Relaxed crystal structures

SrTe2 (I4/mcm), relaxed in r2SCAN:
{"group": "I4/mcm", "cell": {"a": 7.066, "c": 8.467}, "sites": [["Sr", "4a", 0, 0, 0.25], ["Te", "8h", 0.1398, 0.6398, 0]]}
